Relaxed structures: Fm-3m Al(100) on I222 Ag2BaSnSe4(010)

15 cells of Al(100) on 2 of Ag2BaSnSe4(010), with [011] along [001]; the film is strained by +1.5% and −1.1% in the plane and −0.1% along its normal. The learned potential PET-MAD placed the film on the substrate, for up to three pairs of terminations. DFT then relaxed up to 6 Å on each side of the interface, with the rest of the substrate held and the rest of the film rigid, and the same atoms of each slab alone.

The interface (Ag24Al90Ba12Se48Sn12), relaxed in r2SCAN+rVV10:
186
Lattice="0 8.3494 0 -14.2779 0 0 0 0 48" pbc="T T F"
Se -8.528 1.61 7.358
Se -1.389 1.61 7.358
Se -12.883 6.733 7.364
Se -5.744 6.733 7.364
Sn -14.273 0.002 8.724
Sn -7.134 0.002 8.724
Ag -10.54 1.453 8.899
Ag -3.401 1.453 8.899
Ag -10.865 6.893 8.897
Ag -3.726 6.893 8.897
Ba -7.138 4.172 9.009
Ba 0.001 4.172 9.009
Se -12.731 1.433 10.22
Se -5.592 1.433 10.22
Se -8.678 6.924 10.226
Se -1.539 6.924 10.226
Se -9.234 2.707 11.181
Se -2.095 2.707 11.181
Se -12.181 5.639 11.18
Se -5.042 5.639 11.18
Ba -10.708 0 12.636
Ba -3.57 0 12.636
Ag -7.139 2.683 12.636
Ag 0 2.683 12.636
Sn -10.708 4.175 12.636
Sn -3.57 4.175 12.636
Ag -7.139 5.667 12.636
Ag 0 5.667 12.636
Se -12.173 2.722 14.114
Se -5.034 2.722 14.114
Se -9.244 5.627 14.114
Se -2.105 5.627 14.114
Se -8.604 1.453 14.896
Se -1.465 1.453 14.896
Se -12.813 6.897 14.896
Se -5.674 6.897 14.896
Sn -7.139 0 16.375
Sn 0 0 16.375
Ag -10.708 1.492 16.375
Ag -3.57 1.492 16.375
Ba -7.139 4.175 16.375
Ba 0 4.175 16.375
Ag -10.708 6.858 16.375
Ag -3.57 6.858 16.375
Se -12.813 1.453 17.854
Se -5.674 1.453 17.854
Se -8.604 6.897 17.854
Se -1.465 6.897 17.854
Se -9.244 2.722 18.636
Se -2.105 2.722 18.636
Se -12.173 5.627 18.636
Se -5.034 5.627 18.636
Ba -10.708 0 20.114
Ba -3.57 0 20.114
Ag -7.139 2.683 20.114
Ag 0 2.683 20.114
Sn -10.708 4.175 20.114
Sn -3.57 4.175 20.114
Ag -7.139 5.667 20.114
Ag 0 5.667 20.114
Se -12.173 2.722 21.593
Se -5.034 2.722 21.593
Se -9.244 5.627 21.593
Se -2.105 5.627 21.593
Se -8.604 1.453 22.375
Se -1.465 1.453 22.375
Se -12.813 6.897 22.375
Se -5.674 6.897 22.375
Sn -7.083 0.048 23.846
Ag -10.759 1.541 23.781
Ag -3.552 1.522 23.833
Ag -10.698 6.84 23.784
Ba -14.262 4.191 23.927
Ba -7.087 4.189 23.859
Ag -3.588 6.846 23.852
Sn -0.014 8.338 23.875
Se -8.581 6.839 25.22
Se -12.855 1.528 25.275
Se -5.644 1.56 25.282
Se -1.509 6.841 25.324
Se -9.163 2.817 26.076
Se -12.188 5.578 26.264
Se -1.902 2.812 26.353
Se -5.306 5.728 26.381
Ba -10.67 0.038 27.079
Ba -3.593 0.103 27.294
Sn -9.824 4.963 27.374
Sn -3.198 4.693 27.636
Ag -7.793 2.946 28.334
Se -5.097 2.765 28.617
Se -7.718 0.077 28.65
Ag -0.92 2.952 28.819
Ag -12.632 5.625 28.823
Ag -6.521 5.733 28.759
Se -0.488 7.866 28.834
Se -12.026 2.241 28.909
Al -10.974 4.193 30.533
Al -13.78 1.446 30.588
Al -8.033 1.516 30.643
Al -8.135 4.296 30.556
Al -5.167 4.297 30.638
Al -8.046 7.008 30.623
Al -5.011 7.031 30.643
Al -2.269 7.18 30.629
Al -5.002 1.415 30.694
Al -2.331 4.392 30.652
Al -10.896 6.948 30.653
Al -10.828 1.336 30.789
Al -2.264 1.605 30.752
Al -13.833 4.28 30.759
Al -13.672 6.995 30.813
Al -6.593 2.905 32.53
Al -9.389 0.046 32.639
Al -12.315 0.101 32.626
Al -6.574 0.073 32.559
Al -12.319 2.884 32.608
Al -9.47 2.897 32.587
Al -3.73 2.923 32.616
Al -9.441 5.64 32.597
Al -6.594 5.67 32.622
Al -0.906 5.701 32.641
Al -3.706 0.091 32.698
Al -0.887 0.126 32.657
Al -0.904 2.926 32.689
Al -12.241 5.648 32.695
Al -3.757 5.702 32.653
Al -8.003 1.488 34.536
Al -5.18 1.504 34.54
Al -13.719 1.502 34.571
Al -10.855 1.493 34.559
Al -2.317 1.511 34.597
Al -13.728 4.286 34.585
Al -10.85 4.268 34.568
Al -8.008 4.265 34.563
Al -5.165 4.279 34.557
Al -2.307 4.287 34.58
Al -8.01 7.047 34.563
Al -13.724 7.063 34.577
Al -10.857 7.061 34.587
Al -5.168 7.069 34.591
Al -2.309 7.061 34.592
Al -12.296 0.108 36.56
Al -9.44 0.108 36.56
Al -6.584 0.108 36.56
Al -3.729 0.108 36.56
Al -0.873 0.108 36.56
Al -12.296 2.891 36.56
Al -9.44 2.891 36.56
Al -6.584 2.891 36.56
Al -3.729 2.891 36.56
Al -0.873 2.891 36.56
Al -12.296 5.675 36.56
Al -9.44 5.675 36.56
Al -6.584 5.675 36.56
Al -3.729 5.675 36.56
Al -0.873 5.675 36.56
Al -13.723 1.498 38.57
Al -10.868 1.498 38.57
Al -8.012 1.498 38.57
Al -5.157 1.498 38.57
Al -2.301 1.498 38.57
Al -13.723 4.281 38.57
Al -10.868 4.281 38.57
Al -8.012 4.281 38.57
Al -5.157 4.281 38.57
Al -2.301 4.281 38.57
Al -13.723 7.064 38.57
Al -10.868 7.064 38.57
Al -8.012 7.064 38.57
Al -5.157 7.064 38.57
Al -2.301 7.064 38.57
Al -12.295 0.105 40.596
Al -9.44 0.105 40.596
Al -6.584 0.105 40.596
Al -3.729 0.105 40.596
Al -0.873 0.105 40.596
Al -12.295 2.888 40.596
Al -9.44 2.888 40.596
Al -6.584 2.888 40.596
Al -3.729 2.888 40.596
Al -0.873 2.888 40.596
Al -12.295 5.671 40.596
Al -9.44 5.671 40.596
Al -6.584 5.671 40.596
Al -3.729 5.671 40.596
Al -0.873 5.671 40.596

The strained slab of Fm-3m Al(100) alone (Al90), relaxed in r2SCAN+rVV10:
90
Lattice="0 8.3494 0 -14.2779 0 0 0 0 24" pbc="T T F"
Al -13.725 1.496 6.992
Al -10.869 1.496 6.992
Al -8.014 1.496 6.992
Al -5.158 1.496 6.992
Al -2.303 1.496 6.992
Al -13.725 4.279 6.992
Al -10.869 4.279 6.992
Al -8.014 4.279 6.992
Al -5.158 4.279 6.992
Al -2.303 4.279 6.992
Al -13.725 7.063 6.992
Al -10.869 7.063 6.992
Al -8.014 7.063 6.992
Al -5.158 7.063 6.992
Al -2.303 7.063 6.992
Al -12.297 0.105 9.028
Al -9.441 0.105 9.028
Al -6.586 0.105 9.028
Al -3.73 0.105 9.028
Al -0.875 0.105 9.028
Al -12.297 2.888 9.028
Al -9.441 2.888 9.028
Al -6.586 2.888 9.028
Al -3.73 2.888 9.028
Al -0.875 2.888 9.028
Al -12.297 5.671 9.028
Al -9.441 5.671 9.028
Al -6.586 5.671 9.028
Al -3.73 5.671 9.028
Al -0.875 5.671 9.028
Al -13.725 1.497 11.007
Al -10.869 1.497 11.007
Al -8.014 1.497 11.007
Al -5.158 1.497 11.007
Al -2.302 1.497 11.007
Al -13.725 4.28 11.007
Al -10.869 4.28 11.007
Al -8.014 4.28 11.007
Al -5.158 4.28 11.007
Al -2.302 4.28 11.007
Al -13.725 7.064 11.007
Al -10.869 7.064 11.007
Al -8.014 7.064 11.007
Al -5.158 7.064 11.007
Al -2.302 7.064 11.007
Al -12.297 0.106 13.008
Al -9.441 0.106 13.008
Al -6.586 0.106 13.008
Al -3.73 0.106 13.008
Al -0.875 0.106 13.008
Al -12.297 2.889 13.008
Al -9.441 2.889 13.008
Al -6.586 2.889 13.008
Al -3.73 2.889 13.008
Al -0.875 2.889 13.008
Al -12.297 5.673 13.008
Al -9.441 5.673 13.008
Al -6.586 5.673 13.008
Al -3.73 5.673 13.008
Al -0.875 5.673 13.008
Al -13.725 1.496 15.018
Al -10.869 1.496 15.018
Al -8.014 1.496 15.018
Al -5.158 1.496 15.018
Al -2.303 1.496 15.018
Al -13.725 4.279 15.018
Al -10.869 4.279 15.018
Al -8.014 4.279 15.018
Al -5.158 4.279 15.018
Al -2.303 4.279 15.018
Al -13.725 7.062 15.018
Al -10.869 7.062 15.018
Al -8.014 7.062 15.018
Al -5.158 7.062 15.018
Al -2.303 7.062 15.018
Al -12.297 0.103 17.044
Al -9.441 0.103 17.044
Al -6.586 0.103 17.044
Al -3.73 0.103 17.044
Al -0.874 0.103 17.044
Al -12.297 2.886 17.044
Al -9.441 2.886 17.044
Al -6.586 2.886 17.044
Al -3.73 2.886 17.044
Al -0.874 2.886 17.044
Al -12.297 5.669 17.044
Al -9.441 5.669 17.044
Al -6.586 5.669 17.044
Al -3.73 5.669 17.044
Al -0.874 5.669 17.044
